Relaxed structures from a DFT study of these cases:
- the reaction O-H* + Si(nPr)Cl3 → O-Si(nPr)Cl2* + HCl (Si(nPr)Cl3 = trichloro(propyl)silane) on amorphous SiO2 with 4.1 OH per nm²
- trichloro(propyl)silane adsorbed on amorphous SiO2 with 4.1 OH per nm²

They can include metastable forms and reference structures, such as a clean host or a free molecule. Learned potentials proposed many of the starting structures, and made any amorphous part.

A slab (C3Cl3H19O60Si30), relaxed in r2SCAN+rVV10 with the first 34 atoms held:
115
Lattice="12.0481 0 0 -0.1842 12.0409 0 0 0 32.5" pbc="T T F"
H 6.495 8.504 6
H 1.397 2.37 6.221
H 5.891 4.253 6.189
H 11.44 11.547 6.236
O 0.269 11.59 6.618
O 0.771 2.226 6.933
O 8.161 3.645 7.092
H 10.634 4.226 7.212
Si 6.606 3.958 7.436
Si 6.571 8.685 7.449
Si 0.771 0.764 7.654
O 7.192 10.182 7.744
H 2.94 4.14 7.884
Si 9.444 3.98 8.027
O 5.941 2.668 8.148
O 7.549 7.546 8.092
O 5.076 8.57 8.086
O 2.237 0.405 8.21
O 6.488 5.182 8.481
O 9.145 0.083 8.704
O 11.695 0.874 8.784
O 9.067 5.368 8.81
O 3.884 10.753 8.875
O 9.703 2.679 8.951
Si 7.654 6.183 8.968
Si 7.948 10.878 9
Si 3.326 0.06 9.346
Si 10.2 1.178 9.301
Si 4.285 9.267 9.312
O 8.806 9.659 9.647
O 2.968 8.441 9.835
O 6.863 11.426 10.101
O 5.329 9.28 10.562
O 2.308 11.819 10.685
Si 3.015 4.293 9.329
O 3.005 5.889 9.452
O 4.469 1.166 9.662
Si 5.366 2.516 9.668
O 4.385 3.749 9.99
O 1.81 3.586 10.157
O 7.326 6.416 10.538
Si 2.851 7.017 10.566
O 6.534 2.624 10.8
O 10.353 1.09 10.902
Si 9.2 9.476 11.216
O 1.41 6.776 11.275
O 10.682 10.007 11.515
O 11.731 3.265 11.553
O 4.141 7.022 11.561
Si 1.297 3.303 11.668
O 9.007 7.96 11.709
Si 7.108 11.487 11.705
O 9.047 3.175 11.78
Si 10.453 2.351 11.923
Si 4.965 8.394 11.906
O 7.964 0.86 12.031
Si 7.611 2.432 12.001
Si 7.663 7.082 11.966
Si 2.021 0.274 12.146
O 8.18 10.36 12.103
O 1.955 1.912 12.228
O 0.35 11.774 12.399
O 6.41 7.993 12.487
O 1.69 4.564 12.649
Si 1.18 6.119 12.745
O 5.868 11.318 12.729
O 3.967 9.242 12.846
Si 11.423 10.576 12.834
O 7.951 6.057 13.175
O 2.793 11.619 13.259
O 10.729 1.817 13.412
H 4.15 5.064 13.445
O 11.723 6.134 13.357
O 0.214 9.307 13.386
O 7.112 2.76 13.504
O 1.973 7.172 13.709
O 10.381 11.237 13.909
Si 3.383 10.267 13.954
H 5.669 4.659 14.231
C 4.724 5.188 14.365
Si 1.177 8.447 14.374
Si 5.961 11.278 14.382
Si 10.29 0.711 14.51
H 2.864 3.064 14.539
H 4.941 6.249 14.493
H 8.052 10.487 14.591
Si 8.253 6.473 14.733
O 8.727 0.969 14.806
O 9.724 7.183 14.753
O 6.205 0.738 14.941
Si 7.363 1.867 14.867
Si 11.21 6.591 14.854
O 2.287 9.498 14.878
O 7.154 10.286 14.876
O 4.59 10.652 14.936
H 4.449 2.564 15.107
H 7.088 8.378 15.152
C 3.573 3.169 15.368
O 7.142 7.434 15.368
O 0.178 7.733 15.438
C 3.967 4.639 15.566
O 8.345 5.117 15.631
H 3.066 5.238 15.743
O 11.101 5.308 15.845
O 11.061 0.93 15.901
H 9.246 4.935 15.947
H 11.995 0.723 16.012
H 7.512 3.722 16.055
H 11.862 4.781 16.114
O 7.218 2.794 16.155
Cl 2.221 0.46 16.471
H 4.586 4.74 16.462
Si 2.846 2.387 16.862
Cl 1.175 3.417 17.499
Cl 4.146 2.308 18.411

A slab (C3Cl3H19O60Si30), relaxed in r2SCAN+rVV10 with the first 34 atoms held:
115
Lattice="12.0481 0 0 -0.1842 12.0409 0 0 0 32.5" pbc="T T F"
H 6.495 8.504 6
H 1.397 2.37 6.221
H 5.891 4.253 6.189
H 11.44 11.547 6.236
O 0.269 11.59 6.618
O 0.771 2.226 6.933
O 8.161 3.645 7.092
H 10.634 4.226 7.212
Si 6.606 3.958 7.436
Si 6.571 8.685 7.449
Si 0.771 0.764 7.654
O 7.192 10.182 7.744
H 2.94 4.14 7.884
Si 9.444 3.98 8.027
O 5.941 2.668 8.148
O 7.549 7.546 8.092
O 5.076 8.57 8.086
O 2.237 0.405 8.21
O 6.488 5.182 8.481
O 9.145 0.083 8.704
O 11.695 0.874 8.784
O 9.067 5.368 8.81
O 3.884 10.753 8.875
O 9.703 2.679 8.951
Si 7.654 6.183 8.968
Si 7.948 10.878 9
Si 3.326 0.06 9.346
Si 10.2 1.178 9.301
Si 4.285 9.267 9.312
O 8.806 9.659 9.647
O 2.968 8.441 9.835
O 6.863 11.426 10.101
O 5.329 9.28 10.562
O 2.308 11.819 10.685
Si 3.018 4.294 9.331
O 3.012 5.891 9.456
O 4.469 1.166 9.66
Si 5.368 2.514 9.67
O 4.389 3.749 9.99
O 1.813 3.593 10.162
O 7.318 6.416 10.536
Si 2.852 7.019 10.569
O 6.53 2.616 10.811
O 10.352 1.091 10.902
Si 9.203 9.466 11.212
O 1.412 6.778 11.28
O 11.73 3.271 11.545
O 10.693 9.982 11.493
O 4.138 7.027 11.57
Si 1.295 3.307 11.671
O 9.002 7.953 11.71
Si 7.114 11.484 11.704
O 9.045 3.177 11.771
Si 10.453 2.357 11.917
Si 4.961 8.4 11.909
O 7.969 0.856 12.044
Si 7.615 2.429 12.007
Si 7.654 7.081 11.965
Si 2.014 0.276 12.145
O 8.186 10.356 12.098
O 1.95 1.914 12.228
O 0.339 11.777 12.379
O 6.407 7.998 12.489
O 1.681 4.567 12.657
Si 1.176 6.123 12.75
O 5.873 11.313 12.726
O 3.963 9.252 12.845
Si 11.425 10.568 12.809
O 7.934 6.05 13.172
O 2.781 11.626 13.266
O 10.728 1.827 13.408
H 4.185 4.897 13.441
O 11.714 6.15 13.353
O 0.231 9.313 13.368
O 7.141 2.757 13.519
O 1.968 7.174 13.718
O 10.341 11.215 13.85
Si 3.381 10.277 13.957
H 5.636 4.669 14.409
C 4.649 5.136 14.4
Si 1.179 8.458 14.373
Si 5.974 11.267 14.376
Si 10.325 0.68 14.477
H 4.783 6.217 14.456
H 2.973 2.852 14.611
H 8.058 10.444 14.556
Si 8.239 6.471 14.727
O 9.704 7.193 14.74
Si 11.197 6.618 14.844
O 6.252 0.722 14.944
O 8.783 0.984 14.852
Si 7.4 1.858 14.877
O 2.295 9.499 14.883
O 7.161 10.264 14.862
O 4.596 10.66 14.931
H 7.064 8.365 15.151
H 4.537 2.591 15.365
O 7.121 7.42 15.367
O 0.162 7.759 15.431
C 3.581 3.114 15.484
C 3.809 4.628 15.565
H 2.843 5.146 15.581
O 8.348 5.116 15.626
O 11.304 0.696 15.753
O 11.102 5.34 15.848
H 9.247 4.961 15.962
H 7.518 3.715 16.064
O 7.246 2.782 16.17
H 11.891 4.892 16.174
H 11.462 1.491 16.268
H 4.308 4.879 16.506
Cl 2.533 0.361 16.784
Si 2.82 2.36 16.978
Cl 0.929 3.185 17.334
Cl 3.906 2.729 18.651

A slab (C3Cl3H19O60Si30), relaxed in r2SCAN+rVV10 with the first 34 atoms held:
115
Lattice="12.0481 0 0 -0.1842 12.0409 0 0 0 32.5" pbc="T T F"
H 6.495 8.504 6
H 1.397 2.37 6.221
H 5.891 4.253 6.189
H 11.44 11.547 6.236
O 0.269 11.59 6.618
O 0.771 2.226 6.933
O 8.161 3.645 7.092
H 10.634 4.226 7.212
Si 6.606 3.958 7.436
Si 6.571 8.685 7.449
Si 0.771 0.764 7.654
O 7.192 10.182 7.744
H 2.94 4.14 7.884
Si 9.444 3.98 8.027
O 5.941 2.668 8.148
O 7.549 7.546 8.092
O 5.076 8.57 8.086
O 2.237 0.405 8.21
O 6.488 5.182 8.481
O 9.145 0.083 8.704
O 11.695 0.874 8.784
O 9.067 5.368 8.81
O 3.884 10.753 8.875
O 9.703 2.679 8.951
Si 7.654 6.183 8.968
Si 7.948 10.878 9
Si 3.326 0.06 9.346
Si 10.2 1.178 9.301
Si 4.285 9.267 9.312
O 8.806 9.659 9.647
O 2.968 8.441 9.835
O 6.863 11.426 10.101
O 5.329 9.28 10.562
O 2.308 11.819 10.685
Si 3.017 4.299 9.33
O 3.024 5.896 9.457
O 4.473 1.163 9.66
Si 5.366 2.515 9.67
O 4.383 3.746 9.989
O 1.804 3.61 10.157
O 7.319 6.42 10.536
Si 2.853 7.02 10.572
O 6.53 2.626 10.809
O 10.357 1.095 10.901
Si 9.195 9.47 11.215
O 1.408 6.784 11.273
O 10.683 9.994 11.487
O 11.732 3.278 11.553
O 4.132 7.033 11.583
Si 1.3 3.319 11.672
O 8.997 7.958 11.718
Si 7.11 11.494 11.704
O 9.05 3.184 11.767
Si 10.458 2.363 11.914
Si 4.959 8.405 11.914
O 7.979 0.863 12.018
Si 7.62 2.434 11.999
Si 7.65 7.082 11.966
Si 2.011 0.292 12.137
O 8.177 10.359 12.106
O 1.957 1.923 12.204
O 0.33 11.8 12.359
O 6.405 8 12.494
O 1.682 4.58 12.651
Si 1.176 6.129 12.744
O 5.87 11.345 12.733
Si 11.44 10.574 12.789
O 3.975 9.269 12.854
O 7.923 6.043 13.17
O 11.71 6.165 13.344
O 0.263 9.323 13.323
O 2.758 11.63 13.267
O 10.721 1.824 13.406
O 7.157 2.747 13.517
O 1.967 7.183 13.71
O 10.382 11.2 13.872
Si 3.368 10.288 13.957
Si 1.179 8.466 14.353
Si 5.95 11.289 14.385
Si 10.317 0.677 14.46
Cl 4.551 4.637 14.541
H 7.993 10.386 14.472
Si 8.232 6.452 14.725
O 9.687 7.196 14.733
O 8.752 0.891 14.789
Si 11.188 6.635 14.83
Si 7.415 1.836 14.861
O 2.284 9.509 14.886
O 7.12 10.26 14.861
O 4.565 10.699 14.943
O 6.233 0.739 14.971
H 6.991 8.303 15.142
O 7.1 7.372 15.388
O 0.131 7.802 15.404
Cl 2.227 2.48 15.564
O 8.377 5.104 15.63
O 11.261 0.92 15.751
O 11.106 5.362 15.845
H 9.292 4.944 15.922
H 7.626 3.693 16.028
Si 3.469 3.994 16.142
H 11.921 4.936 16.133
O 7.386 2.751 16.169
H 11.255 0.281 16.464
Cl 2.242 5.554 16.724
H 5.156 2.667 17.219
H 6.029 5.053 17.226
C 4.545 3.513 17.552
C 5.446 4.647 18.057
H 3.894 3.145 18.353
H 4.828 5.471 18.426
H 7.026 3.366 18.789
C 6.388 4.171 19.156
H 7.028 4.984 19.503
H 5.828 3.794 20.015

A slab (C3Cl3H19O60Si30), relaxed in r2SCAN+rVV10 with the first 34 atoms held:
115
Lattice="12.0481 0 0 -0.1842 12.0409 0 0 0 32.5" pbc="T T F"
H 6.495 8.504 6
H 1.397 2.37 6.221
H 5.891 4.253 6.189
H 11.44 11.547 6.236
O 0.269 11.59 6.618
O 0.771 2.226 6.933
O 8.161 3.645 7.092
H 10.634 4.226 7.212
Si 6.606 3.958 7.436
Si 6.571 8.685 7.449
Si 0.771 0.764 7.654
O 7.192 10.182 7.744
H 2.94 4.14 7.884
Si 9.444 3.98 8.027
O 5.941 2.668 8.148
O 7.549 7.546 8.092
O 5.076 8.57 8.086
O 2.237 0.405 8.21
O 6.488 5.182 8.481
O 9.145 0.083 8.704
O 11.695 0.874 8.784
O 9.067 5.368 8.81
O 3.884 10.753 8.875
O 9.703 2.679 8.951
Si 7.654 6.183 8.968
Si 7.948 10.878 9
Si 3.326 0.06 9.346
Si 10.2 1.178 9.301
Si 4.285 9.267 9.312
O 8.806 9.659 9.647
O 2.968 8.441 9.835
O 6.863 11.426 10.101
O 5.329 9.28 10.562
O 2.308 11.819 10.685
Si 3.01 4.292 9.329
O 2.986 5.886 9.476
O 4.47 1.166 9.661
Si 5.365 2.517 9.671
O 4.382 3.75 9.986
O 1.801 3.569 10.135
O 7.319 6.417 10.536
Si 2.84 7.025 10.58
O 6.524 2.624 10.817
O 10.358 1.098 10.901
Si 9.198 9.468 11.214
O 1.398 6.813 11.298
O 10.689 9.983 11.495
O 11.725 3.287 11.55
O 4.129 7.03 11.579
Si 1.294 3.311 11.652
O 9 7.955 11.711
Si 7.113 11.49 11.705
O 9.041 3.183 11.774
Si 10.451 2.367 11.912
Si 4.962 8.4 11.909
O 7.976 0.861 12.026
Si 7.611 2.432 12.012
Si 7.655 7.079 11.965
Si 2.009 0.281 12.14
O 8.181 10.357 12.1
O 1.936 1.915 12.212
O 0.34 11.77 12.383
O 6.406 7.994 12.49
O 1.706 4.58 12.61
O 5.875 11.335 12.737
Si 1.186 6.122 12.757
O 3.971 9.265 12.843
Si 11.429 10.557 12.811
O 7.939 6.046 13.169
O 2.773 11.637 13.27
O 10.727 1.824 13.401
O 11.734 6.123 13.39
O 0.235 9.298 13.361
O 7.145 2.743 13.53
O 1.979 7.169 13.731
Si 3.38 10.286 13.949
O 10.358 11.201 13.867
Si 1.186 8.455 14.372
Si 5.966 11.282 14.388
Si 10.323 0.676 14.467
H 8.035 10.442 14.574
Si 8.256 6.462 14.722
O 9.72 7.189 14.729
O 8.767 0.914 14.814
Si 7.414 1.841 14.884
Si 11.213 6.617 14.87
O 2.291 9.511 14.877
O 7.136 10.258 14.87
O 4.58 10.681 14.938
O 6.245 0.728 14.978
H 7.048 8.339 15.133
Cl 1.651 3.005 15.376
O 7.133 7.402 15.37
O 0.173 7.77 15.444
O 8.382 5.111 15.623
O 11.27 0.815 15.772
H 11.892 1.55 15.76
O 11.119 5.367 15.91
H 9.276 4.973 15.979
H 7.599 3.701 16.051
O 7.361 2.76 16.185
H 2.507 0.163 16.258
H 11.88 5.095 16.436
H 3.955 0.459 17.196
Cl 4.312 3.568 17.239
C 2.893 0.212 17.282
Si 2.377 2.99 17.307
H 3.096 10.128 17.416
C 2.157 1.321 18.047
H 1.494 10.602 17.988
C 2.545 10.897 17.956
H 1.083 1.108 18.098
Cl 1.278 4.415 18.31
H 2.918 10.927 18.982
H 2.514 1.375 19.082

A slab (C3Cl3H19O60Si30), relaxed in r2SCAN+rVV10 with the first 34 atoms held:
115
Lattice="12.0481 0 0 -0.1842 12.0409 0 0 0 32.5" pbc="T T F"
H 6.495 8.504 6
H 1.397 2.37 6.221
H 5.891 4.253 6.189
H 11.44 11.547 6.236
O 0.269 11.59 6.618
O 0.771 2.226 6.933
O 8.161 3.645 7.092
H 10.634 4.226 7.212
Si 6.606 3.958 7.436
Si 6.571 8.685 7.449
Si 0.771 0.764 7.654
O 7.192 10.182 7.744
H 2.94 4.14 7.884
Si 9.444 3.98 8.027
O 5.941 2.668 8.148
O 7.549 7.546 8.092
O 5.076 8.57 8.086
O 2.237 0.405 8.21
O 6.488 5.182 8.481
O 9.145 0.083 8.704
O 11.695 0.874 8.784
O 9.067 5.368 8.81
O 3.884 10.753 8.875
O 9.703 2.679 8.951
Si 7.654 6.183 8.968
Si 7.948 10.878 9
Si 3.326 0.06 9.346
Si 10.2 1.178 9.301
Si 4.285 9.267 9.312
O 8.806 9.659 9.647
O 2.968 8.441 9.835
O 6.863 11.426 10.101
O 5.329 9.28 10.562
O 2.308 11.819 10.685
Si 3.016 4.292 9.33
O 3.004 5.888 9.463
O 4.47 1.166 9.66
Si 5.367 2.514 9.671
O 4.387 3.749 9.991
O 1.809 3.584 10.152
O 7.317 6.416 10.535
Si 2.848 7.021 10.571
O 6.528 2.615 10.814
O 10.349 1.089 10.902
Si 9.199 9.465 11.213
O 1.403 6.799 11.278
O 11.726 3.27 11.54
O 10.689 9.982 11.492
O 4.133 7.026 11.574
Si 1.291 3.307 11.664
O 8.999 7.952 11.712
Si 7.111 11.485 11.704
O 9.043 3.175 11.773
Si 10.452 2.356 11.916
Si 4.96 8.399 11.909
O 7.969 0.854 12.045
Si 7.613 2.427 12.011
Si 7.652 7.078 11.964
Si 2.011 0.281 12.144
O 8.18 10.353 12.1
O 1.948 1.917 12.224
O 0.336 11.78 12.373
O 6.405 7.993 12.49
O 1.671 4.579 12.633
Si 1.165 6.131 12.741
O 5.868 11.318 12.726
O 3.964 9.252 12.845
Si 11.424 10.57 12.805
O 7.931 6.043 13.169
O 11.703 6.161 13.345
O 2.774 11.624 13.265
O 10.729 1.826 13.407
H 4.409 4.914 13.384
O 0.233 9.315 13.361
O 7.141 2.752 13.524
O 1.96 7.17 13.72
O 10.341 11.213 13.848
Si 3.378 10.277 13.954
Si 1.175 8.46 14.37
Si 5.969 11.267 14.377
Si 10.331 0.678 14.477
C 4.586 4.865 14.46
H 8.033 10.394 14.485
H 3.865 2.84 14.646
H 5.64 4.625 14.61
Si 8.234 6.459 14.725
O 9.693 7.195 14.741
Si 11.189 6.626 14.837
O 8.789 0.982 14.854
Si 7.404 1.851 14.88
H 2.646 4.06 14.936
H 4.403 5.858 14.877
O 2.293 9.498 14.882
O 7.151 10.254 14.852
O 4.588 10.666 14.932
O 6.255 0.718 14.953
C 3.698 3.815 15.116
H 7.031 8.333 15.152
O 7.102 7.39 15.369
O 0.152 7.767 15.427
O 8.363 5.104 15.622
O 11.32 0.692 15.746
O 11.103 5.345 15.84
H 9.267 4.955 15.945
H 7.558 3.706 16.06
H 11.515 1.495 16.236
O 7.27 2.777 16.176
H 11.896 4.918 16.184
C 3.957 3.702 16.622
Cl 2.814 0.686 16.669
H 4.984 3.364 16.808
H 3.857 4.679 17.11
Cl 0.875 3.228 17.444
Si 2.849 2.534 17.507
Cl 3.317 2.378 19.477

A slab (C3Cl3H19O60Si30), relaxed in r2SCAN+rVV10 with the first 34 atoms held:
115
Lattice="12.0481 0 0 -0.1842 12.0409 0 0 0 32.5" pbc="T T F"
H 6.495 8.504 6
H 1.397 2.37 6.221
H 5.891 4.253 6.189
H 11.44 11.547 6.236
O 0.269 11.59 6.618
O 0.771 2.226 6.933
O 8.161 3.645 7.092
H 10.634 4.226 7.212
Si 6.606 3.958 7.436
Si 6.571 8.685 7.449
Si 0.771 0.764 7.654
O 7.192 10.182 7.744
H 2.94 4.14 7.884
Si 9.444 3.98 8.027
O 5.941 2.668 8.148
O 7.549 7.546 8.092
O 5.076 8.57 8.086
O 2.237 0.405 8.21
O 6.488 5.182 8.481
O 9.145 0.083 8.704
O 11.695 0.874 8.784
O 9.067 5.368 8.81
O 3.884 10.753 8.875
O 9.703 2.679 8.951
Si 7.654 6.183 8.968
Si 7.948 10.878 9
Si 3.326 0.06 9.346
Si 10.2 1.178 9.301
Si 4.285 9.267 9.312
O 8.806 9.659 9.647
O 2.968 8.441 9.835
O 6.863 11.426 10.101
O 5.329 9.28 10.562
O 2.308 11.819 10.685
Si 3.015 4.301 9.33
O 3.016 5.897 9.463
O 4.472 1.163 9.66
Si 5.366 2.514 9.671
O 4.381 3.745 9.989
O 1.798 3.616 10.154
O 7.32 6.424 10.534
Si 2.853 7.023 10.577
O 6.525 2.618 10.817
O 10.355 1.102 10.902
Si 9.198 9.472 11.213
O 1.412 6.792 11.293
O 11.718 3.299 11.545
O 10.68 10.009 11.486
O 4.137 7.03 11.582
Si 1.285 3.327 11.665
O 9.006 7.958 11.715
Si 7.108 11.487 11.706
O 9.036 3.178 11.79
Si 10.453 2.369 11.916
Si 4.966 8.402 11.913
O 7.972 0.855 12.035
Si 7.606 2.426 12.018
Si 7.661 7.079 11.964
Si 2.011 0.293 12.135
O 8.176 10.352 12.104
O 1.932 1.924 12.193
O 0.345 11.778 12.383
O 6.41 7.988 12.498
O 1.687 4.579 12.655
O 5.872 11.319 12.735
Si 1.179 6.131 12.761
O 3.973 9.262 12.848
Si 11.427 10.571 12.803
O 7.955 6.027 13.15
O 2.795 11.652 13.246
O 0.216 9.294 13.334
O 10.748 1.825 13.398
O 11.721 6.16 13.376
O 7.118 2.735 13.53
O 1.971 7.182 13.735
Si 3.376 10.301 13.938
O 10.367 11.216 13.873
H 4.094 2.408 14.312
Si 1.175 8.477 14.36
Si 5.968 11.251 14.388
Si 10.331 0.698 14.47
H 7.996 10.31 14.451
Si 8.283 6.382 14.713
O 9.713 7.169 14.748
O 8.781 0.96 14.827
H 2.392 2.539 14.764
O 2.256 9.56 14.849
Si 7.399 1.837 14.887
Si 11.222 6.635 14.87
O 7.126 10.205 14.853
O 4.571 10.68 14.939
O 6.269 0.691 14.981
C 3.388 2.293 15.139
H 3.08 4.93 15.178
H 6.968 8.165 15.188
H 3.392 1.243 15.435
H 4.822 4.849 15.365
O 7.119 7.235 15.412
O 0.158 7.809 15.438
O 8.478 4.997 15.547
O 11.308 0.926 15.738
C 3.876 4.663 15.884
H 9.369 4.885 15.92
O 11.211 5.372 15.899
H 7.602 3.667 16.084
O 7.273 2.752 16.19
C 3.758 3.19 16.309
H 11.226 0.358 16.505
H 11.959 5.253 16.497
H 4.705 2.873 16.749
Cl 3.989 7.771 16.803
H 2.998 3.081 17.09
Si 3.727 5.819 17.307
Cl 1.805 5.65 18.072
Cl 5.014 5.344 18.808

A slab (C3Cl2H18O60Si30), relaxed in r2SCAN+rVV10 with the first 34 atoms held:
113
Lattice="12.0481 0 0 -0.1842 12.0409 0 0 0 32.5" pbc="T T F"
H 6.495 8.504 6
H 1.397 2.37 6.221
H 5.891 4.253 6.189
H 11.44 11.547 6.236
O 0.269 11.59 6.618
O 0.771 2.226 6.933
O 8.161 3.645 7.092
H 10.634 4.226 7.212
Si 6.606 3.958 7.436
Si 6.571 8.685 7.449
Si 0.771 0.764 7.654
O 7.192 10.182 7.744
H 2.94 4.14 7.884
Si 9.444 3.98 8.027
O 5.941 2.668 8.148
O 7.549 7.546 8.092
O 5.076 8.57 8.086
O 2.237 0.405 8.21
O 6.488 5.182 8.481
O 9.145 0.083 8.704
O 11.695 0.874 8.784
O 9.067 5.368 8.81
O 3.884 10.753 8.875
O 9.703 2.679 8.951
Si 7.654 6.183 8.968
Si 7.948 10.878 9
Si 3.326 0.06 9.346
Si 10.2 1.178 9.301
Si 4.285 9.267 9.312
O 8.806 9.659 9.647
O 2.968 8.441 9.835
O 6.863 11.426 10.101
O 5.329 9.28 10.562
O 2.308 11.819 10.685
Si 3.018 4.297 9.329
O 3.015 5.893 9.456
O 4.47 1.165 9.66
Si 5.366 2.515 9.669
O 4.386 3.748 9.988
O 1.81 3.598 10.159
O 7.323 6.416 10.537
Si 2.854 7.019 10.57
O 6.529 2.622 10.806
O 10.352 1.096 10.902
Si 9.199 9.47 11.214
O 1.409 6.781 11.274
O 11.728 3.284 11.543
O 10.69 9.985 11.496
O 4.135 7.028 11.577
Si 1.296 3.312 11.669
O 9.003 7.956 11.713
Si 7.111 11.487 11.707
O 9.04 3.184 11.77
Si 10.451 2.37 11.905
Si 4.961 8.401 11.911
O 7.964 0.863 12.039
Si 7.608 2.435 12.006
Si 7.656 7.082 11.967
Si 2.01 0.28 12.142
O 8.188 10.363 12.099
O 1.941 1.914 12.218
O 0.335 11.778 12.374
O 6.408 7.997 12.489
O 1.684 4.57 12.654
Si 1.176 6.123 12.743
O 5.873 11.313 12.733
O 3.966 9.259 12.844
Si 11.426 10.568 12.809
O 7.941 6.053 13.175
O 11.711 6.145 13.347
O 2.765 11.623 13.268
O 10.728 1.838 13.398
O 0.221 9.312 13.377
O 7.13 2.769 13.515
O 1.962 7.172 13.715
O 10.358 11.226 13.864
Si 3.373 10.277 13.955
Si 10.297 0.698 14.449
Si 1.175 8.453 14.375
Si 5.957 11.279 14.386
Si 8.234 6.47 14.733
H 8.045 10.501 14.713
O 8.752 0.963 14.814
Si 11.196 6.611 14.837
O 9.704 7.187 14.762
O 6.23 0.735 14.944
Si 7.377 1.866 14.869
O 2.291 9.492 14.881
O 7.128 10.268 14.894
O 4.576 10.675 14.936
H 7.039 8.356 15.139
O 7.109 7.415 15.364
O 0.159 7.748 15.432
O 8.34 5.122 15.643
O 11.234 0.888 15.75
O 11.111 5.316 15.833
H 9.245 4.944 15.948
H 11.875 4.75 15.958
H 7.526 3.717 16.059
O 7.289 2.775 16.175
H 10.066 2.968 17.089
Si 11.359 0.345 17.275
Cl 0.897 11.382 17.435
Cl 9.651 11.046 17.585
C 10.039 2.663 18.141
H 9.118 2.086 18.251
H 0.136 2.344 18.342
C 11.253 1.771 18.437
H 9.106 4.508 18.796
H 10.869 4.524 18.895
C 9.983 3.899 19.028
H 11.225 1.404 19.467
H 9.926 3.621 20.082

A slab (C3Cl2H18O60Si30), relaxed in r2SCAN+rVV10 with the first 34 atoms held:
113
Lattice="12.0481 0 0 -0.1842 12.0409 0 0 0 32.5" pbc="T T F"
H 6.495 8.504 6
H 1.397 2.37 6.221
H 5.891 4.253 6.189
H 11.44 11.547 6.236
O 0.269 11.59 6.618
O 0.771 2.226 6.933
O 8.161 3.645 7.092
H 10.634 4.226 7.212
Si 6.606 3.958 7.436
Si 6.571 8.685 7.449
Si 0.771 0.764 7.654
O 7.192 10.182 7.744
H 2.94 4.14 7.884
Si 9.444 3.98 8.027
O 5.941 2.668 8.148
O 7.549 7.546 8.092
O 5.076 8.57 8.086
O 2.237 0.405 8.21
O 6.488 5.182 8.481
O 9.145 0.083 8.704
O 11.695 0.874 8.784
O 9.067 5.368 8.81
O 3.884 10.753 8.875
O 9.703 2.679 8.951
Si 7.654 6.183 8.968
Si 7.948 10.878 9
Si 3.326 0.06 9.346
Si 10.2 1.178 9.301
Si 4.285 9.267 9.312
O 8.806 9.659 9.647
O 2.968 8.441 9.835
O 6.863 11.426 10.101
O 5.329 9.28 10.562
O 2.308 11.819 10.685
Si 3.014 4.294 9.33
O 3.015 5.891 9.457
O 4.472 1.164 9.66
Si 5.366 2.515 9.67
O 4.383 3.746 9.988
O 1.805 3.594 10.157
O 7.321 6.418 10.536
Si 2.854 7.019 10.57
O 6.528 2.626 10.811
O 10.351 1.094 10.902
Si 9.197 9.471 11.214
O 1.409 6.785 11.273
O 10.687 9.989 11.494
O 11.731 3.272 11.558
O 4.136 7.028 11.576
Si 1.3 3.308 11.672
O 9.001 7.958 11.714
Si 7.108 11.491 11.706
O 9.044 3.182 11.776
Si 10.451 2.361 11.913
Si 4.961 8.401 11.911
O 7.966 0.864 12.032
Si 7.609 2.436 12.01
Si 7.654 7.082 11.965
Si 2.012 0.28 12.142
O 8.184 10.365 12.103
O 1.954 1.914 12.217
O 0.332 11.789 12.37
O 6.409 8.001 12.488
O 1.688 4.572 12.646
Si 1.174 6.12 12.738
O 5.868 11.327 12.73
O 3.969 9.259 12.847
Si 11.439 10.565 12.801
O 7.932 6.049 13.17
O 11.704 6.151 13.327
O 0.253 9.313 13.345
O 2.758 11.616 13.27
O 10.716 1.818 13.406
O 7.138 2.758 13.525
O 1.963 7.159 13.716
O 10.377 11.206 13.875
Si 3.369 10.272 13.959
Si 1.177 8.445 14.364
Si 5.949 11.282 14.383
Si 10.288 0.672 14.454
H 8.015 10.424 14.54
Si 8.228 6.469 14.728
O 9.69 7.205 14.741
O 8.74 0.913 14.803
Si 11.18 6.615 14.816
Si 7.388 1.848 14.874
O 2.296 9.475 14.883
O 7.124 10.263 14.87
O 4.57 10.679 14.939
O 6.224 0.735 14.956
H 7.014 8.342 15.135
O 7.097 7.404 15.366
O 0.137 7.762 15.408
O 8.35 5.123 15.637
Cl 1.233 2.949 15.742
O 11.164 0.842 15.795
H 11.793 4.653 15.794
O 11.095 5.324 15.805
H 9.268 4.945 15.906
H 7.565 3.703 16.059
O 7.359 2.754 16.185
Si 0.316 1.366 16.728
Cl 1.546 11.951 16.878
H 9.795 2.555 17.654
H 10.971 3.841 17.869
C 10.593 2.915 18.311
C 11.724 1.879 18.374
H 11.368 0.962 18.859
H 0.507 2.245 18.985
H 9.22 3.965 19.622
C 10.013 3.219 19.686
H 9.592 2.319 20.14
H 10.784 3.602 20.357
